Relaxed structures from a DFT study of C2H6 adsorbed on bare C54-TiSi2(001)

They can include metastable forms and reference structures, such as a clean host or a free molecule. Learned potentials proposed many of the starting structures, and made any amorphous part.

A slab (C2H6Si64Ti32), relaxed in r2SCAN+rVV10 with the first 48 atoms held:
104
Lattice="12.5473 0 0 -1.763 12.492 0 0 0 27" pbc="T T F"
Si 4.962 0.254 5
Ti 2.242 0.781 5
Si 12.07 1.307 5
Si 9.447 1.816 5
Ti 6.727 2.342 5
Si 4.008 2.869 5
Si 1.384 3.377 5
Ti 11.212 3.904 5
Si 8.493 4.43 5
Si 5.869 4.939 5
Ti 3.15 5.465 5
Si 0.43 5.992 5
Si 10.354 6.5 5
Ti 7.635 7.027 5
Si 4.915 7.553 5
Si 2.292 8.062 5
Ti -0.428 8.588 5
Si 9.4 9.115 5
Si 6.776 9.623 5
Ti 4.057 10.15 5
Si 1.337 10.676 5
Si -1.286 11.184 5
Ti 8.542 11.711 5
Si 5.822 12.238 5
Ti 0 0 7.127
Si 9.828 0.527 7.127
Si 7.204 1.035 7.127
Ti 4.485 1.562 7.127
Si 1.765 2.088 7.127
Si 11.689 2.596 7.127
Ti 8.97 3.123 7.127
Si 6.25 3.65 7.127
Si 3.627 4.158 7.127
Ti 0.907 4.684 7.127
Si 10.735 5.211 7.127
Si 8.112 5.719 7.127
Ti 5.392 6.246 7.127
Si 2.673 6.773 7.127
Si 0.049 7.281 7.127
Ti 9.877 7.808 7.127
Si 7.157 8.334 7.127
Si 4.534 8.842 7.127
Ti 1.815 9.369 7.127
Si -0.905 9.896 7.127
Si 9.019 10.404 7.127
Ti 6.299 10.931 7.127
Si 3.58 11.457 7.127
Si 0.956 11.965 7.127
Ti 6.272 0 9.244
Ti 2.695 3.124 9.247
Ti 11.663 6.246 9.247
Ti 8.089 9.37 9.247
Si 3.539 0.579 9.292
Si 0.908 1.066 9.26
Ti 10.758 1.562 9.35
Si 8.056 2.055 9.258
Si 5.424 2.555 9.318
Si -0.038 3.703 9.288
Si 9.875 4.193 9.262
Ti 7.182 4.684 9.348
Si 4.487 5.164 9.275
Si 1.857 5.666 9.291
Si 8.932 6.826 9.29
Si 6.293 7.317 9.258
Ti 3.602 7.809 9.338
Si 0.906 8.298 9.262
Si 10.823 8.79 9.291
Si 5.354 9.948 9.288
Si 2.723 10.437 9.264
Ti 0.026 10.93 9.349
Si 9.877 11.42 9.261
Si 7.243 11.914 9.29
Si 11.281 0.032 11.393
Ti 8.599 0.734 11.389
Ti 0.349 2.38 11.384
Si 10.224 3.084 11.397
Si 7.71 3.162 11.379
Ti 9.346 5.517 11.386
Si 6.677 6.225 11.383
Si 4.148 6.323 11.374
Ti 1.453 6.981 11.395
Ti 5.761 8.64 11.39
Si 3.073 9.317 11.395
Si 0.558 9.407 11.394
Ti 10.417 10.098 11.39
Ti 2.184 11.757 11.391
Si -0.515 12.449 11.394
Si 5.866 1.156 11.467
Si 3.099 1.924 11.455
Ti 5.003 3.862 11.472
Si 2.23 4.307 11.454
Si -0.453 5.065 11.467
Si 11.264 7.425 11.471
Si 8.499 8.197 11.474
Si 7.669 10.555 11.467
Si 4.935 11.292 11.456
H 5.374 2.982 13.599
H 4.776 4.709 13.58
C 5.137 3.872 14.205
H 7.177 4.585 14.36
H 4.287 3.586 14.825
C 6.348 4.305 15.015
H 6.113 5.166 15.642
H 6.692 3.498 15.663

A slab (C2H6Si64Ti32), relaxed in r2SCAN+rVV10 with the first 48 atoms held:
104
Lattice="12.5473 0 0 -1.763 12.492 0 0 0 27" pbc="T T F"
Si 4.962 0.254 5
Ti 2.242 0.781 5
Si 12.07 1.307 5
Si 9.447 1.816 5
Ti 6.727 2.342 5
Si 4.008 2.869 5
Si 1.384 3.377 5
Ti 11.212 3.904 5
Si 8.493 4.43 5
Si 5.869 4.939 5
Ti 3.15 5.465 5
Si 0.43 5.992 5
Si 10.354 6.5 5
Ti 7.635 7.027 5
Si 4.915 7.553 5
Si 2.292 8.062 5
Ti -0.428 8.588 5
Si 9.4 9.115 5
Si 6.776 9.623 5
Ti 4.057 10.15 5
Si 1.337 10.676 5
Si -1.286 11.184 5
Ti 8.542 11.711 5
Si 5.822 12.238 5
Ti 0 0 7.127
Si 9.828 0.527 7.127
Si 7.204 1.035 7.127
Ti 4.485 1.562 7.127
Si 1.765 2.088 7.127
Si 11.689 2.596 7.127
Ti 8.97 3.123 7.127
Si 6.25 3.65 7.127
Si 3.627 4.158 7.127
Ti 0.907 4.684 7.127
Si 10.735 5.211 7.127
Si 8.112 5.719 7.127
Ti 5.392 6.246 7.127
Si 2.673 6.773 7.127
Si 0.049 7.281 7.127
Ti 9.877 7.808 7.127
Si 7.157 8.334 7.127
Si 4.534 8.842 7.127
Ti 1.815 9.369 7.127
Si -0.905 9.896 7.127
Si 9.019 10.404 7.127
Ti 6.299 10.931 7.127
Si 3.58 11.457 7.127
Si 0.956 11.965 7.127
Ti 2.698 3.124 9.247
Ti -0.881 6.245 9.247
Ti 8.09 9.369 9.244
Ti 4.51 12.491 9.247
Si 3.539 0.579 9.291
Si 0.909 1.071 9.262
Ti 10.759 1.56 9.338
Si 8.069 2.051 9.258
Si 5.429 2.543 9.29
Si -0.042 3.702 9.291
Si 9.875 4.205 9.275
Ti 7.18 4.685 9.348
Si 4.487 5.176 9.261
Si 1.852 5.666 9.288
Si 8.938 6.814 9.318
Si 6.306 7.314 9.258
Ti 3.603 7.807 9.349
Si 0.906 8.303 9.26
Si 10.823 8.79 9.293
Si 5.356 9.947 9.29
Si 2.721 10.442 9.261
Ti 0.026 10.931 9.349
Si 9.875 11.424 9.264
Si 7.245 11.913 9.287
Si 11.289 0.052 11.395
Ti 8.601 0.729 11.39
Ti 0.361 2.389 11.395
Si 10.213 3.045 11.376
Si 7.686 3.144 11.382
Ti 5.016 3.852 11.386
Si -0.41 5.062 11.45
Si 6.648 6.204 11.38
Si 4.135 6.284 11.396
Ti 1.466 6.99 11.384
Ti 5.764 8.635 11.389
Si 3.082 9.338 11.393
Si 0.567 9.412 11.394
Ti 10.415 10.105 11.391
Ti 2.182 11.764 11.39
Si -0.506 12.455 11.394
Si 5.864 1.171 11.475
Si 3.097 1.944 11.471
Si 2.269 4.304 11.467
Ti 9.358 5.506 11.471
Si 11.26 7.445 11.456
Si 8.499 8.212 11.467
Si 7.665 10.569 11.457
Si 4.929 11.306 11.468
H 9.733 4.715 13.59
H 8.851 6.316 13.587
C 9.234 5.486 14.204
H 7.346 4.438 14.368
H 10.021 5.921 14.821
C 8.111 4.866 15.019
H 8.488 4.067 15.66
H 7.632 5.612 15.655

A slab (C2H6Si64Ti32), relaxed in r2SCAN+rVV10 with the first 48 atoms held:
104
Lattice="12.5473 0 0 -1.763 12.492 0 0 0 27" pbc="T T F"
Si 4.962 0.254 5
Ti 2.242 0.781 5
Si 12.07 1.307 5
Si 9.447 1.816 5
Ti 6.727 2.342 5
Si 4.008 2.869 5
Si 1.384 3.377 5
Ti 11.212 3.904 5
Si 8.493 4.43 5
Si 5.869 4.939 5
Ti 3.15 5.465 5
Si 0.43 5.992 5
Si 10.354 6.5 5
Ti 7.635 7.027 5
Si 4.915 7.553 5
Si 2.292 8.062 5
Ti -0.428 8.588 5
Si 9.4 9.115 5
Si 6.776 9.623 5
Ti 4.057 10.15 5
Si 1.337 10.676 5
Si -1.286 11.184 5
Ti 8.542 11.711 5
Si 5.822 12.238 5
Ti 0 0 7.127
Si 9.828 0.527 7.127
Si 7.204 1.035 7.127
Ti 4.485 1.562 7.127
Si 1.765 2.088 7.127
Si 11.689 2.596 7.127
Ti 8.97 3.123 7.127
Si 6.25 3.65 7.127
Si 3.627 4.158 7.127
Ti 0.907 4.684 7.127
Si 10.735 5.211 7.127
Si 8.112 5.719 7.127
Ti 5.392 6.246 7.127
Si 2.673 6.773 7.127
Si 0.049 7.281 7.127
Ti 9.877 7.808 7.127
Si 7.157 8.334 7.127
Si 4.534 8.842 7.127
Ti 1.815 9.369 7.127
Si -0.905 9.896 7.127
Si 9.019 10.404 7.127
Ti 6.299 10.931 7.127
Si 3.58 11.457 7.127
Si 0.956 11.965 7.127
Ti 2.699 3.123 9.247
Ti -0.879 6.246 9.242
Ti 8.091 9.367 9.247
Ti 4.51 12.49 9.247
Si 3.539 0.579 9.29
Si 0.909 1.071 9.262
Ti 10.758 1.563 9.344
Si 8.071 2.047 9.258
Si 5.429 2.542 9.289
Si -0.041 3.699 9.29
Si 9.875 4.204 9.281
Si 4.487 5.177 9.26
Si 1.852 5.666 9.288
Si 8.938 6.814 9.315
Si 6.304 7.32 9.255
Ti 3.602 7.808 9.347
Si 0.905 8.305 9.259
Si 10.822 8.791 9.293
Si 5.356 9.948 9.291
Si 2.722 10.441 9.261
Ti 0.026 10.931 9.347
Si 9.876 11.423 9.263
Si 7.246 11.91 9.29
Ti 7.178 4.685 9.353
Si 11.286 0.049 11.392
Ti 8.601 0.725 11.391
Ti 0.365 2.388 11.395
Si 7.69 3.135 11.38
Si 10.216 3.059 11.396
Ti 5.019 3.854 11.381
Si -0.409 5.056 11.438
Si 6.628 6.213 11.37
Si 4.116 6.28 11.396
Ti 1.461 6.989 11.384
Si 11.269 7.452 11.446
Ti 5.76 8.638 11.391
Si 3.081 9.335 11.392
Si 0.566 9.416 11.393
Ti 10.417 10.106 11.394
Ti 2.178 11.76 11.39
Si -0.51 12.45 11.394
Si 5.852 1.173 11.472
Si 3.104 1.941 11.468
Si 2.274 4.298 11.471
Ti 9.361 5.517 11.462
Si 8.5 8.194 11.471
Si 7.673 10.55 11.468
Si 4.923 11.311 11.47
H 8.298 5.338 13.547
H 10.113 5.568 13.599
C 9.186 5.449 14.191
H 8.904 7.564 14.555
H 9.292 4.5 14.719
C 9.016 6.638 15.122
H 8.133 6.518 15.751
H 9.883 6.747 15.775

A slab (C2H6Si64Ti32), relaxed in r2SCAN+rVV10 with the first 48 atoms held:
104
Lattice="12.5473 0 0 -1.763 12.492 0 0 0 27" pbc="T T F"
Si 4.962 0.254 5
Ti 2.242 0.781 5
Si 12.07 1.307 5
Si 9.447 1.816 5
Ti 6.727 2.342 5
Si 4.008 2.869 5
Si 1.384 3.377 5
Ti 11.212 3.904 5
Si 8.493 4.43 5
Si 5.869 4.939 5
Ti 3.15 5.465 5
Si 0.43 5.992 5
Si 10.354 6.5 5
Ti 7.635 7.027 5
Si 4.915 7.553 5
Si 2.292 8.062 5
Ti -0.428 8.588 5
Si 9.4 9.115 5
Si 6.776 9.623 5
Ti 4.057 10.15 5
Si 1.337 10.676 5
Si -1.286 11.184 5
Ti 8.542 11.711 5
Si 5.822 12.238 5
Ti 0 0 7.127
Si 9.828 0.527 7.127
Si 7.204 1.035 7.127
Ti 4.485 1.562 7.127
Si 1.765 2.088 7.127
Si 11.689 2.596 7.127
Ti 8.97 3.123 7.127
Si 6.25 3.65 7.127
Si 3.627 4.158 7.127
Ti 0.907 4.684 7.127
Si 10.735 5.211 7.127
Si 8.112 5.719 7.127
Ti 5.392 6.246 7.127
Si 2.673 6.773 7.127
Si 0.049 7.281 7.127
Ti 9.877 7.808 7.127
Si 7.157 8.334 7.127
Si 4.534 8.842 7.127
Ti 1.815 9.369 7.127
Si -0.905 9.896 7.127
Si 9.019 10.404 7.127
Ti 6.299 10.931 7.127
Si 3.58 11.457 7.127
Si 0.956 11.965 7.127
Ti 6.276 0 9.247
Ti 2.698 3.123 9.242
Ti -0.879 6.244 9.247
Ti 8.087 9.367 9.247
Si 3.536 0.577 9.289
Si 0.905 1.081 9.281
Si 8.064 2.055 9.26
Si 5.429 2.543 9.288
Si -0.032 3.691 9.314
Si 9.881 4.197 9.254
Ti 7.18 4.685 9.348
Si 4.483 5.182 9.259
Si 1.852 5.668 9.293
Si 8.933 6.825 9.291
Si 6.299 7.318 9.261
Ti 3.603 7.809 9.347
Si 0.906 8.3 9.263
Si 10.823 8.787 9.29
Si 5.353 9.948 9.29
Si 2.723 10.44 9.262
Ti 0.025 10.932 9.344
Si 9.885 11.417 9.258
Si 7.243 11.911 9.289
Ti 10.755 1.562 9.353
Si 11.265 0.011 11.38
Ti 8.596 0.731 11.381
Si 3.168 1.934 11.439
Si 10.205 3.09 11.369
Si 7.694 3.157 11.396
Ti 5.039 3.867 11.384
Si 2.3 4.328 11.447
Ti 9.336 5.515 11.39
Si 6.658 6.212 11.392
Si 4.143 6.293 11.393
Ti 1.447 6.983 11.394
Ti 5.756 8.638 11.39
Si 3.069 9.328 11.394
Si 0.554 9.418 11.392
Ti 10.415 10.094 11.391
Ti 2.178 11.757 11.395
Si -0.52 12.428 11.396
Si 5.85 1.176 11.47
Ti 0.391 2.394 11.461
Si -0.47 5.071 11.47
Si 11.249 7.428 11.467
Si 8.502 8.187 11.469
Si 7.668 10.541 11.473
Si 4.917 11.311 11.469
H 11.867 2.223 13.538
H 1.134 2.448 13.605
C 0.202 2.34 14.189
H -0.077 4.46 14.525
H 0.298 1.396 14.728
C 0.026 3.541 15.104
H 11.683 3.432 15.725
H 0.887 3.654 15.764

A slab (C2H6Si64Ti32), relaxed in rev-vdW-DF2 with the first 48 atoms held:
104
Lattice="12.6175 0 0 -1.7729 12.5619 0 0 0 27.1512" pbc="T T F"
Si 4.99 0.255 5.028
Ti 2.255 0.785 5.028
Si 12.138 1.314 5.028
Si 9.5 1.826 5.028
Ti 6.765 2.355 5.028
Si 4.03 2.885 5.028
Si 1.392 3.396 5.028
Ti 11.275 3.926 5.028
Si 8.541 4.455 5.028
Si 5.902 4.967 5.028
Ti 3.168 5.496 5.028
Si 0.432 6.026 5.028
Si 10.412 6.536 5.028
Ti 7.678 7.066 5.028
Si 4.942 7.595 5.028
Si 2.305 8.107 5.028
Ti -0.43 8.636 5.028
Si 9.453 9.166 5.028
Si 6.814 9.677 5.028
Ti 4.08 10.207 5.028
Si 1.344 10.736 5.028
Si -1.293 11.247 5.028
Ti 8.59 11.777 5.028
Si 5.855 12.306 5.028
Ti 0 0 7.167
Si 9.883 0.53 7.167
Si 7.244 1.041 7.167
Ti 4.51 1.571 7.167
Si 1.775 2.1 7.167
Si 11.755 2.611 7.167
Ti 9.02 3.141 7.167
Si 6.285 3.67 7.167
Si 3.647 4.181 7.167
Ti 0.912 4.71 7.167
Si 10.795 5.24 7.167
Si 8.157 5.751 7.167
Ti 5.422 6.281 7.167
Si 2.688 6.811 7.167
Si 0.049 7.322 7.167
Ti 9.932 7.852 7.167
Si 7.197 8.381 7.167
Si 4.559 8.892 7.167
Ti 1.825 9.421 7.167
Si -0.91 9.951 7.167
Si 9.069 10.462 7.167
Ti 6.334 10.992 7.167
Si 3.6 11.521 7.167
Si 0.961 12.032 7.167
Si 3.568 0.577 9.34
Si 0.91 1.065 9.312
Si 8.106 2.072 9.31
Ti 2.71 3.142 9.301
Si -0.032 3.721 9.337
Si 9.927 4.209 9.314
Si 4.515 5.2 9.329
Si 1.86 5.703 9.34
Ti 11.728 6.281 9.299
Si 8.989 6.861 9.339
Si 6.325 7.352 9.311
Si 0.914 8.351 9.314
Si 10.877 8.843 9.34
Ti 8.135 9.423 9.299
Si 5.391 10 9.337
Si 2.735 10.488 9.316
Si 9.936 11.49 9.314
Si 7.277 11.983 9.339
Ti 4.535 12.56 9.296
Ti 10.819 1.571 9.394
Si 5.448 2.571 9.368
Ti 7.222 4.71 9.391
Ti 3.623 7.853 9.381
Ti 0.026 10.992 9.393
Ti 8.64 0.744 11.443
Ti 0.362 2.389 11.436
Si 7.746 3.198 11.445
Ti 9.404 5.54 11.439
Si 6.719 6.239 11.448
Si 4.158 6.377 11.443
Ti 1.449 7.027 11.449
Ti 5.802 8.68 11.444
Ti 10.468 10.163 11.444
Ti 2.206 11.815 11.445
Si 11.337 0.052 11.459
Si 5.888 1.164 11.532
Si 3.141 1.917 11.511
Si 10.288 3.081 11.463
Ti 5.024 3.889 11.521
Si 2.23 4.349 11.513
Si -0.447 5.083 11.53
Si 11.306 7.476 11.533
Si 8.568 8.232 11.535
Si 3.099 9.347 11.461
Si 0.554 9.481 11.459
Si 7.697 10.623 11.53
Si 4.978 11.345 11.52
Si -0.508 12.502 11.46
H 5.395 2.991 13.644
H 4.785 4.729 13.641
C 5.151 3.881 14.264
H 7.196 4.611 14.431
H 4.294 3.583 14.884
C 6.362 4.312 15.084
H 6.715 3.492 15.726
H 6.116 5.168 15.73

A slab (C2H6Si64Ti32), relaxed in vdW-DF2 with the first 48 atoms held:
104
Lattice="12.8861 0 0 -1.8106 12.8293 0 0 0 27.729" pbc="T T F"
Si 5.096 0.261 5.135
Ti 2.303 0.802 5.135
Si 12.396 1.342 5.135
Si 9.702 1.865 5.135
Ti 6.909 2.405 5.135
Si 4.116 2.946 5.135
Si 1.421 3.468 5.135
Ti 11.515 4.009 5.135
Si 8.722 4.55 5.135
Si 6.028 5.072 5.135
Ti 3.235 5.613 5.135
Si 0.442 6.154 5.135
Si 10.634 6.676 5.135
Ti 7.841 7.217 5.135
Si 5.048 7.757 5.135
Si 2.354 8.28 5.135
Ti -0.44 8.82 5.135
Si 9.654 9.361 5.135
Si 6.959 9.883 5.135
Ti 4.166 10.424 5.135
Si 1.373 10.964 5.135
Si -1.321 11.486 5.135
Ti 8.773 12.027 5.135
Si 5.979 12.568 5.135
Ti 0 0 7.319
Si 10.093 0.541 7.319
Si 7.399 1.063 7.319
Ti 4.606 1.604 7.319
Si 1.813 2.144 7.319
Si 12.005 2.666 7.319
Ti 9.212 3.207 7.319
Si 6.419 3.749 7.319
Si 3.725 4.27 7.319
Ti 0.931 4.811 7.319
Si 11.025 5.352 7.319
Si 8.331 5.873 7.319
Ti 5.538 6.415 7.319
Si 2.745 6.956 7.319
Si 0.05 7.478 7.319
Ti 10.144 8.019 7.319
Si 7.35 8.559 7.319
Si 4.656 9.081 7.319
Ti 1.864 9.622 7.319
Si -0.929 10.163 7.319
Si 9.262 10.685 7.319
Ti 6.469 11.226 7.319
Si 3.677 11.766 7.319
Si 0.982 12.288 7.319
Si 0.862 1.108 9.434
Si 6.387 7.525 9.437
Si 3.767 0.507 9.501
Si 8.402 2.089 9.457
Si 5.408 2.702 9.488
Si -0.064 3.842 9.474
Si 10.12 4.223 9.546
Ti 7.362 4.819 9.519
Si 4.58 5.388 9.531
Si 1.942 5.802 9.511
Si 9.303 6.924 9.501
Si 1.039 8.506 9.458
Si 10.958 9.114 9.479
Si 5.47 10.254 9.475
Si 2.771 10.641 9.544
Ti 0.011 11.236 9.522
Si 10.118 11.806 9.527
Si 7.487 12.219 9.518
Ti 6.44 0.042 9.584
Ti 11.078 1.594 9.587
Ti 2.755 3.185 9.576
Ti -0.91 6.453 9.585
Ti 3.715 8.015 9.581
Ti 8.294 9.597 9.575
Si 7.045 2.692 11.348
Si 7.557 6.812 11.447
Si -0.29 9.124 11.38
Si 2.028 0.397 11.465
Ti 8.808 0.741 11.625
Ti 0.387 2.472 11.563
Ti 9.837 5.643 11.634
Ti 1.457 7.155 11.619
Ti 5.921 8.889 11.57
Ti 10.378 10.354 11.634
Ti 2.498 12.063 11.636
Si 12.229 0.103 11.746
Si 10.263 3.032 11.72
Ti 4.857 3.966 11.661
Si -0.333 4.942 11.704
Si 4.776 6.56 11.711
Si 2.876 9.453 11.722
Si 5.211 11.358 11.7
Si 2.147 4.656 11.759
Si 7.684 11.071 11.771
Si 6.323 0.644 12.534
Si 2.867 2.509 12.493
Si 11.848 7.06 12.528
Si 8.39 8.922 12.512
H 5.463 4.524 13.997
H 8.011 4.437 14.222
H 5.991 3.058 14.858
C 5.958 4.148 14.908
C 7.363 4.759 15.043
H 7.322 5.851 15.035
H 5.308 4.433 15.738
H 7.834 4.446 15.978

A slab (C2H6Si64Ti32), relaxed in optB88-vdW with the first 48 atoms held:
104
Lattice="12.6778 0 0 -1.7814 12.6219 0 0 0 27.2808" pbc="T T F"
Si 5.014 0.257 5.052
Ti 2.265 0.789 5.052
Si 12.195 1.321 5.052
Si 9.545 1.835 5.052
Ti 6.797 2.366 5.052
Si 4.05 2.899 5.052
Si 1.398 3.412 5.052
Ti 11.329 3.945 5.052
Si 8.581 4.476 5.052
Si 5.93 4.99 5.052
Ti 3.183 5.522 5.052
Si 0.434 6.054 5.052
Si 10.462 6.568 5.052
Ti 7.714 7.1 5.052
Si 4.966 7.632 5.052
Si 2.316 8.146 5.052
Ti -0.433 8.677 5.052
Si 9.498 9.21 5.052
Si 6.847 9.723 5.052
Ti 4.099 10.256 5.052
Si 1.351 10.787 5.052
Si -1.299 11.3 5.052
Ti 8.631 11.833 5.052
Si 5.883 12.365 5.052
Ti 0 0 7.201
Si 9.93 0.532 7.201
Si 7.279 1.046 7.201
Ti 4.532 1.578 7.201
Si 1.783 2.11 7.201
Si 11.811 2.623 7.201
Ti 9.063 3.156 7.201
Si 6.315 3.688 7.201
Si 3.665 4.201 7.201
Ti 0.916 4.733 7.201
Si 10.847 5.265 7.201
Si 8.196 5.779 7.201
Ti 5.448 6.311 7.201
Si 2.701 6.843 7.201
Si 0.049 7.357 7.201
Ti 9.98 7.889 7.201
Si 7.231 8.421 7.201
Si 4.581 8.934 7.201
Ti 1.834 9.466 7.201
Si -0.914 9.999 7.201
Si 9.113 10.512 7.201
Ti 6.364 11.045 7.201
Si 3.617 11.576 7.201
Si 0.966 12.089 7.201
Ti 6.317 0.011 9.315
Si 8.109 2.134 9.336
Si 9.996 4.175 9.338
Si 1.883 5.741 9.348
Ti -0.883 6.311 9.34
Si 9.157 6.797 9.328
Si 6.265 7.415 9.338
Si 0.911 8.412 9.331
Si 7.303 12.066 9.342
Si 3.571 0.57 9.365
Si 0.897 1.088 9.351
Ti 10.873 1.563 9.403
Si 5.453 2.601 9.402
Ti 2.723 3.161 9.352
Si -0.015 3.753 9.352
Ti 7.244 4.74 9.406
Si 4.551 5.232 9.413
Ti 3.644 7.894 9.437
Si 10.907 8.869 9.44
Si 5.404 10.077 9.381
Si 2.735 10.535 9.352
Ti 0.003 11.065 9.438
Si 9.959 11.555 9.377
Ti 8.17 9.453 9.471
Si 7.651 6.928 11.239
Ti 8.587 0.817 11.436
Ti 0.348 2.472 11.442
Ti 1.553 7.119 11.43
Si 1.266 0.035 11.526
Si 11.361 0.093 11.527
Si 5.891 1.199 11.54
Si 3.172 1.83 11.525
Si 10.274 2.948 11.478
Si 7.752 3.311 11.459
Si 2.237 4.534 11.488
Ti 9.714 5.468 11.475
Si 4.441 6.424 11.515
Ti 5.804 8.757 11.509
Si 3.06 9.405 11.498
Si 0.523 9.491 11.482
Ti 10.563 10.259 11.502
Ti 2.201 11.862 11.47
Ti 4.915 3.821 11.588
Si -0.241 5.204 11.591
Si 7.407 10.968 11.555
Si 4.894 11.421 11.573
Si 11.467 7.493 11.677
Si 8.424 8.982 12.252
H 5.939 4.534 13.544
H 4.517 3.377 13.75
C 5.31 3.969 14.261
H 6.687 2.301 14.505
H 4.777 4.726 14.848
C 6.173 3.049 15.121
H 6.933 3.625 15.663
H 5.562 2.516 15.858

A slab (C2H6Si64Ti32), relaxed in RPBE with the first 48 atoms held:
104
Lattice="12.7079 0 0 -1.7856 12.6519 0 0 0 27.3456" pbc="T T F"
Si 5.026 0.257 5.064
Ti 2.271 0.791 5.064
Si 12.225 1.324 5.064
Si 9.568 1.839 5.064
Ti 6.813 2.372 5.064
Si 4.059 2.906 5.064
Si 1.402 3.42 5.064
Ti 11.355 3.954 5.064
Si 8.602 4.487 5.064
Si 5.944 5.002 5.064
Ti 3.19 5.535 5.064
Si 0.435 6.069 5.064
Si 10.486 6.583 5.064
Ti 7.733 7.117 5.064
Si 4.978 7.65 5.064
Si 2.321 8.165 5.064
Ti -0.433 8.698 5.064
Si 9.52 9.232 5.064
Si 6.863 9.746 5.064
Ti 4.109 10.28 5.064
Si 1.354 10.813 5.064
Si -1.302 11.327 5.064
Ti 8.651 11.861 5.064
Si 5.896 12.395 5.064
Ti 0 0 7.218
Si 9.954 0.534 7.218
Si 7.296 1.048 7.218
Ti 4.542 1.582 7.218
Si 1.788 2.115 7.218
Si 11.839 2.629 7.218
Ti 9.085 3.163 7.218
Si 6.33 3.697 7.218
Si 3.673 4.211 7.218
Ti 0.919 4.744 7.218
Si 10.872 5.278 7.218
Si 8.216 5.792 7.218
Ti 5.461 6.326 7.218
Si 2.707 6.86 7.218
Si 0.05 7.374 7.218
Ti 10.003 7.908 7.218
Si 7.249 8.441 7.218
Si 4.592 8.955 7.218
Ti 1.838 9.489 7.218
Si -0.917 10.023 7.218
Si 9.134 10.537 7.218
Ti 6.38 11.071 7.218
Si 3.626 11.604 7.218
Si 0.968 12.118 7.218
Ti 6.354 0 9.362
Si 3.587 0.585 9.412
Si 0.918 1.079 9.381
Si 8.167 2.083 9.38
Si 5.498 2.578 9.412
Ti 2.731 3.163 9.362
Si -0.036 3.748 9.412
Si 10.002 4.242 9.381
Si 4.543 5.246 9.381
Si 1.874 5.741 9.411
Ti -0.893 6.326 9.362
Si 9.048 6.911 9.412
Si 6.379 7.406 9.38
Si 0.92 8.409 9.38
Si 10.959 8.904 9.412
Ti 8.192 9.489 9.362
Si 5.425 10.074 9.411
Si 2.756 10.569 9.381
Si 10.004 11.572 9.381
Si 7.335 12.067 9.412
Ti 10.896 1.582 9.461
Ti 7.273 4.745 9.461
Ti 3.65 7.907 9.461
Ti 0.026 11.07 9.461
Si 11.428 0.048 11.533
Ti 8.701 0.748 11.531
Ti 0.383 2.415 11.531
Si 10.365 3.115 11.534
Si 7.805 3.211 11.532
Ti 5.077 3.91 11.532
Ti 9.468 5.578 11.531
Si 6.742 6.278 11.533
Si 4.182 6.375 11.534
Ti 1.454 7.074 11.531
Ti 5.844 8.742 11.531
Si 3.118 9.44 11.533
Si 0.558 9.537 11.533
Ti 10.539 10.236 11.531
Ti 2.221 11.904 11.531
Si -0.506 12.603 11.533
Si 5.911 1.207 11.605
Si 3.174 1.955 11.604
Si 2.286 4.372 11.603
Si -0.449 5.118 11.604
Si 11.372 7.534 11.604
Si 8.635 8.281 11.604
Si 7.748 10.697 11.604
Si 5.011 11.444 11.604
H 5.835 4.669 15.723
H 8.124 3.536 15.797
H 5.65 2.909 15.867
C 6.027 3.807 16.378
C 7.523 3.677 16.708
H 7.901 4.575 17.218
H 5.426 3.945 17.289
H 7.715 2.817 17.367

The free adsorbate (C2H6), relaxed in optB88-vdW:
8
C2H6
C 0.761 0.058 -0.028
C -0.761 -0.058 0.028
H 1.235 -0.538 0.761
H 1.086 1.097 0.101
H 1.152 -0.295 -0.989
H -1.152 0.294 0.989
H -1.086 -1.096 -0.102
H -1.235 0.538 -0.76
